Relaxed structures from a DFT study of C on As's site at the Ga core of the perfect 60° dislocation in GaAs (F-43m)

They can include metastable forms and reference structures, such as a clean host or a free molecule. Learned potentials proposed many of the starting structures, and made any amorphous part.

The defect in the dipole's cell (As287CGa288, charge -1), relaxed in r2SCAN:
576
Lattice="18.9511 -19.7375 -0.8986 22.6495 19.7375 0.508 0 0 16.0337" pbc="T T T"
As 23.014 -3.702 0.014
Ga 18.339 -2.879 0
Ga 25.315 -2.854 0.007
Ga 23.185 -6.161 0.139
As 16.102 -3.753 0.087
As 30.303 -3.334 0.108
As 20.643 -16.859 0.209
Ga 23.024 -16.021 0.206
As 23.192 -13.552 0.235
As 25.613 -10.258 0.229
Ga 20.928 -9.448 0.221
As 20.878 -6.988 0.161
As 27.969 -6.883 0.2
Ga 16.268 -6.195 0.223
Ga 16.106 -16.041 0.264
As 16.269 -13.586 0.325
Ga 25.557 -12.751 0.25
Ga 18.574 -12.742 0.264
As 18.623 -10.285 0.265
Ga 27.958 -9.407 0.266
Ga 30.296 -5.897 0.25
Ga 14.066 -9.485 0.385
As 14.013 -7.062 0.389
Ga 11.647 -3.021 0.414
As 11.141 -0.646 0.383
As 11.783 -10.295 0.51
Ga 32.817 -2.727 0.497
Ga 9.474 -6.373 0.62
As 7.162 -7.057 0.724
As 9.472 -3.989 0.743
As 40.42 -0.438 0.662
As 33.445 -0.305 0.704
Ga 35.863 0.441 0.68
As 36.442 2.861 0.834
Ga 5.169 -2.858 0.875
Ga 1.192 0.441 1.047
Ga 32.121 3.958 1.004
Ga 34.437 7.034 0.959
As 5.708 -0.44 1.072
Ga 8.135 0.333 1.067
As 8.824 2.748 1.138
As 29.888 3.106 1.148
As 32.126 6.348 1.058
Ga 27.568 7.056 1.23
Ga 29.815 10.271 1.161
Ga 11.362 3.459 1.267
As 11.317 6.013 1.25
As 25.329 6.148 1.34
Ga 13.654 6.938 1.327
As 13.656 9.462 1.273
As 27.525 9.48 1.254
Ga 16.003 10.283 1.348
Ga 25.332 13.585 1.34
Ga 25.482 3.688 1.377
As 18.41 6.153 1.41
Ga 20.719 6.978 1.404
As 20.673 9.441 1.377
Ga 22.979 10.273 1.351
As 23.029 12.732 1.38
As 16.06 12.771 1.351
Ga 18.421 13.56 1.397
As 25.502 16.038 1.419
As 16.259 2.839 1.466
As 23.227 2.856 1.501
Ga 18.565 3.687 1.494
As 18.614 16.024 1.455
Ga 20.989 16.861 1.465
As 14.452 -0.54 1.55
As 21.406 -0.434 1.744
As 28.272 -0.371 1.705
Ga 16.683 0.389 1.673
Ga 23.679 0.423 1.714
As 19.524 -3.711 2.026
Ga 21.802 -2.877 1.988
As 26.62 -3.642 2.052
Ga 14.935 -2.928 2.073
Ga 28.981 -2.746 2.099
Ga 30.254 0.891 2.062
Ga 19.529 -16.023 2.22
Ga 22.038 -12.73 2.24
As 22.094 -10.264 2.227
Ga 24.425 -9.443 2.223
As 17.424 -7.012 2.227
As 24.394 -6.969 2.159
Ga 19.703 -6.166 2.158
Ga 26.72 -6.115 2.181
As 17.191 -16.886 2.255
As 19.707 -13.564 2.261
Ga 15.177 -12.733 2.345
As 29.119 -10.3 2.289
Ga 17.484 -9.459 2.275
As 31.468 -6.851 2.29
As 15.199 -10.297 2.374
Ga 12.871 -6.267 2.411
As 12.753 -3.853 2.398
Ga 10.639 -9.525 2.537
Ga 33.849 -6.106 2.452
As 34.005 -3.625 2.493
As 10.614 -7.125 2.597
Ga 36.437 -2.861 2.565
As 36.946 -0.428 2.671
Ga 39.333 0.418 2.67
Ga 6.075 -6.212 2.752
Ga 8.461 -3.095 2.79
Ga 32.554 0.723 2.78
As 6.159 -3.779 2.854
Ga 35.45 3.783 2.861
As 35.536 6.207 2.942
As 2.268 -0.416 3.045
As 33.161 3.08 2.978
As 9.05 -0.726 3.094
Ga 4.647 0.438 3.074
As 5.204 2.867 3.106
Ga 7.654 3.627 3.136
Ga 30.995 7.108 3.087
As 30.965 9.512 3.145
Ga 28.762 3.899 3.169
As 7.762 6.121 3.16
As 28.717 6.307 3.228
Ga 10.141 6.906 3.232
As 12.673 2.711 3.311
As 24.12 9.437 3.344
Ga 26.398 10.295 3.275
Ga 12.485 10.351 3.251
As 26.427 12.734 3.326
Ga 13.154 0.239 3.434
As 26.603 2.899 3.423
Ga 14.995 3.643 3.426
As 14.881 6.13 3.356
As 21.892 6.154 3.412
Ga 17.212 6.97 3.4
Ga 24.179 6.981 3.351
As 17.181 9.448 3.361
Ga 19.512 10.263 3.381
As 19.572 12.729 3.397
Ga 21.902 13.559 3.395
Ga 24.429 16.887 3.439
As 19.78 2.857 3.523
Ga 22.059 3.697 3.493
As 22.095 16.019 3.458
As 17.919 -0.44 3.721
Ga 20.188 0.411 3.71
Ga 27.068 0.484 3.692
As 24.842 -0.435 3.783
As 23.025 -3.705 4.02
Ga 18.342 -2.877 4.009
Ga 25.337 -2.872 4.014
Ga 23.185 -6.166 4.148
As 16.105 -3.75 4.095
As 20.641 -16.86 4.216
Ga 23.022 -16.023 4.213
As 23.189 -13.555 4.243
As 25.609 -10.268 4.238
Ga 20.929 -9.449 4.23
As 20.877 -6.988 4.171
As 27.961 -6.909 4.21
Ga 16.271 -6.192 4.231
As 30.339 -3.426 4.196
Ga 16.117 -16.039 4.275
As 16.274 -13.583 4.334
Ga 25.554 -12.759 4.259
Ga 18.578 -12.741 4.273
As 18.624 -10.284 4.275
Ga 27.955 -9.425 4.277
Ga 30.304 -5.975 4.278
Ga 14.07 -9.481 4.394
As 14.015 -7.058 4.397
Ga 11.647 -3.02 4.423
As 11.141 -0.644 4.392
As 11.786 -10.29 4.519
Ga 32.873 -2.741 4.499
Ga 9.475 -6.371 4.629
As 7.163 -7.053 4.733
As 40.417 -0.437 4.666
As 33.498 -0.318 4.739
Ga 35.905 0.441 4.697
As 9.472 -3.987 4.752
As 36.456 2.866 4.844
Ga 5.168 -2.859 4.884
Ga 32.135 3.966 5.016
Ga 34.443 7.04 4.969
As 5.707 -0.44 5.081
Ga 8.134 0.333 5.075
Ga 1.19 0.441 5.053
As 8.823 2.748 5.146
As 32.13 6.356 5.069
As 29.9 3.111 5.161
Ga 29.815 10.276 5.172
Ga 11.361 3.46 5.275
As 11.316 6.013 5.258
Ga 13.653 6.938 5.334
Ga 27.566 7.069 5.251
As 13.655 9.461 5.279
As 27.524 9.49 5.267
Ga 25.332 13.583 5.347
Ga 25.46 3.725 5.43
As 18.413 6.153 5.418
As 25.322 6.173 5.364
Ga 20.722 6.977 5.414
As 20.673 9.44 5.386
Ga 16.003 10.279 5.356
Ga 22.982 10.265 5.359
As 23.03 12.727 5.388
As 16.062 12.766 5.359
Ga 18.423 13.559 5.404
As 25.501 16.037 5.427
As 16.263 2.84 5.476
As 23.22 2.855 5.521
Ga 18.571 3.685 5.505
As 18.617 16.023 5.461
Ga 20.991 16.862 5.472
As 14.46 -0.537 5.558
Ga 16.695 0.39 5.681
As 21.383 -0.44 5.765
As 28.271 -0.352 5.809
Ga 23.644 0.418 5.752
As 19.527 -3.713 6.034
Ga 21.807 -2.881 5.996
As 26.611 -3.65 6.072
Ga 14.936 -2.926 6.081
Ga 28.958 -2.759 6.13
Ga 30.27 0.904 6.082
Ga 19.533 -16.023 6.23
Ga 22.039 -12.731 6.249
As 22.094 -10.265 6.237
Ga 24.425 -9.446 6.232
As 17.423 -7.011 6.236
As 24.392 -6.971 6.169
Ga 19.702 -6.167 6.167
Ga 26.721 -6.127 6.192
As 17.198 -16.885 6.266
As 19.709 -13.564 6.27
As 29.119 -10.308 6.302
Ga 17.484 -9.458 6.284
As 31.475 -6.877 6.317
Ga 15.18 -12.731 6.354
As 15.201 -10.296 6.383
Ga 12.873 -6.265 6.42
As 12.754 -3.851 6.406
Ga 10.639 -9.523 6.547
Ga 33.854 -6.118 6.461
As 34.016 -3.635 6.511
As 10.615 -7.124 6.606
Ga 36.449 -2.864 6.576
As 36.968 -0.433 6.69
Ga 39.348 0.418 6.683
Ga 6.075 -6.211 6.763
Ga 8.461 -3.095 6.799
Ga 32.573 0.729 6.789
As 6.158 -3.778 6.863
Ga 35.46 3.787 6.87
As 33.17 3.085 6.989
As 35.539 6.21 6.952
As 9.049 -0.726 7.102
As 2.264 -0.415 7.053
Ga 4.644 0.437 7.083
As 5.202 2.865 7.114
Ga 7.652 3.625 7.145
Ga 30.995 7.111 7.098
Ga 28.765 3.897 7.188
As 7.76 6.118 7.17
As 28.718 6.306 7.24
Ga 10.14 6.901 7.242
As 30.966 9.514 7.154
As 12.672 2.712 7.318
Ga 12.488 10.333 7.267
Ga 26.396 10.301 7.288
As 26.426 12.738 7.336
Ga 13.154 0.24 7.439
Ga 14.994 3.645 7.435
As 14.879 6.134 7.365
As 21.891 6.154 7.426
Ga 17.211 6.97 7.408
Ga 24.176 6.985 7.381
As 17.18 9.448 7.371
As 24.119 9.44 7.36
Ga 19.511 10.263 7.39
As 19.57 12.73 7.407
Ga 21.901 13.56 7.401
Ga 24.428 16.887 7.447
As 19.781 2.856 7.538
As 26.605 2.902 7.453
Ga 22.059 3.696 7.516
As 22.093 16.02 7.467
As 17.922 -0.439 7.738
Ga 20.192 0.411 7.74
As 24.839 -0.435 7.81
Ga 27.061 0.491 7.806
As 23.023 -3.704 8.031
Ga 18.341 -2.877 8.016
Ga 25.335 -2.871 8.042
As 16.104 -3.751 8.102
As 20.641 -16.86 8.227
Ga 23.022 -16.023 8.224
As 25.608 -10.267 8.247
Ga 20.928 -9.449 8.239
As 20.877 -6.989 8.179
As 27.96 -6.908 8.223
Ga 16.27 -6.192 8.24
Ga 23.184 -6.166 8.157
As 30.338 -3.425 8.204
Ga 16.12 -16.039 8.285
As 16.275 -13.583 8.344
As 23.189 -13.555 8.253
Ga 25.554 -12.758 8.268
Ga 18.578 -12.741 8.283
As 18.624 -10.284 8.284
Ga 27.954 -9.425 8.287
Ga 30.302 -5.973 8.291
Ga 14.069 -9.482 8.403
As 14.014 -7.059 8.406
Ga 11.647 -3.02 8.431
As 11.142 -0.644 8.397
As 11.785 -10.292 8.528
Ga 32.875 -2.74 8.508
Ga 9.475 -6.372 8.638
As 7.163 -7.054 8.743
As 40.418 -0.437 8.683
As 33.506 -0.321 8.745
Ga 35.91 0.44 8.707
As 9.472 -3.988 8.761
Ga 5.168 -2.857 8.893
As 36.459 2.865 8.853
Ga 32.13 3.963 9.026
Ga 34.441 7.039 8.978
As 5.706 -0.439 9.089
Ga 8.134 0.333 9.084
Ga 1.191 0.441 9.065
As 32.13 6.353 9.078
As 8.823 2.748 9.155
As 29.896 3.11 9.178
Ga 29.815 10.273 9.183
Ga 11.361 3.459 9.284
As 11.316 6.013 9.269
Ga 13.652 6.939 9.348
Ga 27.562 7.067 9.263
As 13.653 9.465 9.301
As 27.523 9.489 9.276
As 18.409 6.153 9.427
As 25.325 6.156 9.384
Ga 20.718 6.978 9.425
As 20.672 9.441 9.394
Ga 16.002 10.279 9.368
Ga 22.978 10.275 9.368
As 23.028 12.734 9.396
As 16.06 12.767 9.375
Ga 18.422 13.559 9.415
Ga 25.332 13.586 9.357
As 25.501 16.04 9.436
As 16.258 2.839 9.483
As 23.23 2.854 9.54
Ga 18.565 3.686 9.514
Ga 25.484 3.696 9.487
As 18.615 16.023 9.478
Ga 20.99 16.861 9.483
As 14.451 -0.541 9.565
Ga 16.683 0.388 9.688
As 21.413 -0.43 9.793
Ga 23.691 0.424 9.802
As 28.26 -0.344 9.925
As 19.523 -3.711 10.041
Ga 21.8 -2.876 10.004
As 26.615 -3.635 10.09
Ga 14.935 -2.929 10.089
Ga 28.975 -2.734 10.144
Ga 30.269 0.901 10.096
Ga 19.531 -16.023 10.241
As 22.095 -10.264 10.246
Ga 24.425 -9.442 10.241
As 17.424 -7.012 10.245
As 24.393 -6.967 10.178
Ga 19.703 -6.166 10.176
Ga 26.717 -6.109 10.199
As 17.193 -16.885 10.279
As 19.708 -13.564 10.28
Ga 22.039 -12.73 10.258
As 29.118 -10.3 10.314
Ga 17.483 -9.459 10.293
As 31.461 -6.839 10.348
Ga 15.178 -12.732 10.363
As 15.199 -10.297 10.392
Ga 12.87 -6.268 10.428
As 12.752 -3.854 10.415
Ga 33.848 -6.107 10.474
As 34.001 -3.626 10.53
Ga 10.636 -9.529 10.556
As 10.614 -7.128 10.615
Ga 36.439 -2.86 10.589
As 36.953 -0.43 10.711
Ga 39.338 0.418 10.698
Ga 6.074 -6.21 10.771
Ga 8.461 -3.095 10.808
Ga 32.571 0.723 10.789
As 6.158 -3.777 10.871
Ga 35.458 3.784 10.878
As 33.172 3.077 10.992
As 35.537 6.207 10.961
As 9.049 -0.726 11.11
As 2.267 -0.415 11.063
Ga 4.647 0.438 11.092
As 5.204 2.867 11.124
Ga 30.989 7.099 11.108
Ga 7.654 3.627 11.155
Ga 28.733 3.884 11.211
As 7.761 6.121 11.18
As 28.713 6.296 11.246
As 30.964 9.504 11.164
As 12.671 2.711 11.328
Ga 10.141 6.905 11.252
Ga 26.395 10.301 11.296
Ga 12.482 10.355 11.286
As 26.426 12.739 11.344
Ga 13.152 0.238 11.448
Ga 14.993 3.642 11.443
As 14.88 6.131 11.374
As 21.888 6.154 11.432
Ga 17.211 6.97 11.418
Ga 24.17 6.998 11.379
As 17.18 9.448 11.381
As 24.115 9.45 11.364
Ga 19.511 10.264 11.398
As 19.572 12.73 11.416
Ga 21.901 13.561 11.411
As 26.628 2.785 11.484
As 19.774 2.858 11.544
Ga 22.054 3.695 11.526
As 22.094 16.021 11.477
Ga 24.429 16.888 11.457
As 17.907 -0.444 11.739
Ga 20.171 0.41 11.737
As 24.932 -0.405 11.86
As 23.01 -3.701 12.032
Ga 18.338 -2.88 12.024
Ga 25.306 -2.847 12.046
As 16.101 -3.756 12.111
Ga 27.267 0.335 12.147
As 20.643 -16.859 12.236
Ga 23.024 -16.021 12.232
Ga 20.928 -9.447 12.248
As 20.878 -6.988 12.189
As 27.959 -6.888 12.23
Ga 16.266 -6.198 12.249
Ga 23.186 -6.16 12.167
Ga 16.11 -16.041 12.297
As 23.192 -13.552 12.262
Ga 25.556 -12.752 12.278
Ga 18.576 -12.742 12.292
As 18.624 -10.285 12.292
As 25.611 -10.259 12.257
Ga 27.956 -9.412 12.298
Ga 30.278 -5.905 12.325
As 30.282 -3.319 12.266
As 16.271 -13.586 12.353
Ga 14.06 -9.492 12.411
As 14.01 -7.067 12.415
Ga 11.647 -3.02 12.44
As 11.141 -0.645 12.407
As 11.776 -10.308 12.536
Ga 32.843 -2.711 12.519
Ga 9.474 -6.372 12.646
As 7.162 -7.054 12.75
As 40.42 -0.437 12.69
Ga 35.879 0.442 12.728
As 9.472 -3.988 12.769
As 33.466 -0.302 12.773
Ga 5.169 -2.857 12.901
As 36.446 2.862 12.866
Ga 32.104 3.913 13.032
Ga 34.423 7.018 12.986
As 5.708 -0.439 13.098
Ga 8.135 0.333 13.092
Ga 1.192 0.442 13.074
As 32.112 6.313 13.083
As 8.823 2.748 13.164
As 29.882 3.013 13.157
Ga 29.814 10.274 13.189
Ga 11.361 3.459 13.293
As 11.317 6.013 13.277
Ga 27.562 7.067 13.265
As 13.656 9.463 13.303
As 27.523 9.489 13.283
Ga 25.481 3.725 13.422
As 18.41 6.153 13.436
As 25.317 6.174 13.375
Ga 13.653 6.938 13.354
Ga 20.718 6.98 13.43
As 20.672 9.442 13.403
Ga 16.003 10.283 13.376
Ga 22.978 10.274 13.377
As 23.029 12.733 13.406
As 16.061 12.77 13.381
Ga 18.422 13.56 13.423
Ga 25.332 13.586 13.366
As 25.502 16.039 13.445
As 16.257 2.838 13.491
As 23.232 2.852 13.536
Ga 18.562 3.686 13.521
As 18.614 16.024 13.486
Ga 20.989 16.862 13.492
As 14.451 -0.541 13.574
Ga 16.683 0.388 13.697
As 21.371 -0.44 13.781
Ga 23.636 0.402 13.768
C 28.299 -0.279 13.863
Ga 21.796 -2.88 14.012
Ga 28.785 -2.291 14.032
Ga 29.994 0.711 14.049
As 19.519 -3.717 14.051
As 26.613 -3.571 14.075
Ga 14.935 -2.929 14.098
Ga 19.533 -16.021 14.248
Ga 24.436 -9.421 14.249
As 24.414 -6.938 14.186
Ga 19.698 -6.171 14.184
Ga 26.747 -6.064 14.208
As 17.195 -16.885 14.285
As 19.712 -13.56 14.288
Ga 22.043 -12.722 14.266
As 22.103 -10.253 14.254
As 29.12 -10.299 14.319
Ga 17.477 -9.466 14.301
As 17.419 -7.018 14.253
As 31.47 -6.851 14.333
Ga 15.161 -12.747 14.37
As 15.192 -10.308 14.399
Ga 12.87 -6.269 14.436
As 12.752 -3.855 14.423
Ga 33.85 -6.096 14.477
As 33.992 -3.615 14.533
Ga 10.635 -9.53 14.562
As 10.613 -7.129 14.622
Ga 36.43 -2.861 14.594
As 36.955 -0.431 14.712
Ga 39.338 0.418 14.703
Ga 6.074 -6.211 14.779
Ga 8.461 -3.095 14.816
Ga 32.365 0.677 14.782
As 6.159 -3.778 14.879
Ga 35.409 3.75 14.887
As 33.113 3.018 15.007
As 35.518 6.182 14.968
As 9.049 -0.726 15.119
As 2.268 -0.415 15.071
Ga 4.647 0.438 15.1
As 5.205 2.867 15.132
Ga 30.99 7.098 15.108
Ga 7.654 3.627 15.163
Ga 28.758 3.865 15.169
As 7.762 6.121 15.187
As 28.719 6.281 15.243
As 30.963 9.503 15.168
As 12.671 2.71 15.336
Ga 10.141 6.906 15.259
Ga 26.396 10.3 15.303
Ga 12.485 10.351 15.283
As 26.618 2.828 15.406
As 14.881 6.131 15.382
As 21.889 6.155 15.439
Ga 17.211 6.971 15.425
Ga 24.172 6.992 15.384
As 17.181 9.449 15.388
As 24.117 9.445 15.373
Ga 19.512 10.264 15.407
As 19.571 12.73 15.424
As 26.426 12.737 15.353
Ga 21.901 13.561 15.42
Ga 13.152 0.238 15.457
Ga 27.194 0.363 15.456
As 19.776 2.858 15.55
Ga 14.993 3.642 15.452
Ga 22.055 3.697 15.514
As 22.095 16.02 15.485
Ga 24.43 16.888 15.465
Ga 20.172 0.41 15.745
As 17.908 -0.443 15.751
As 24.9 -0.42 15.78
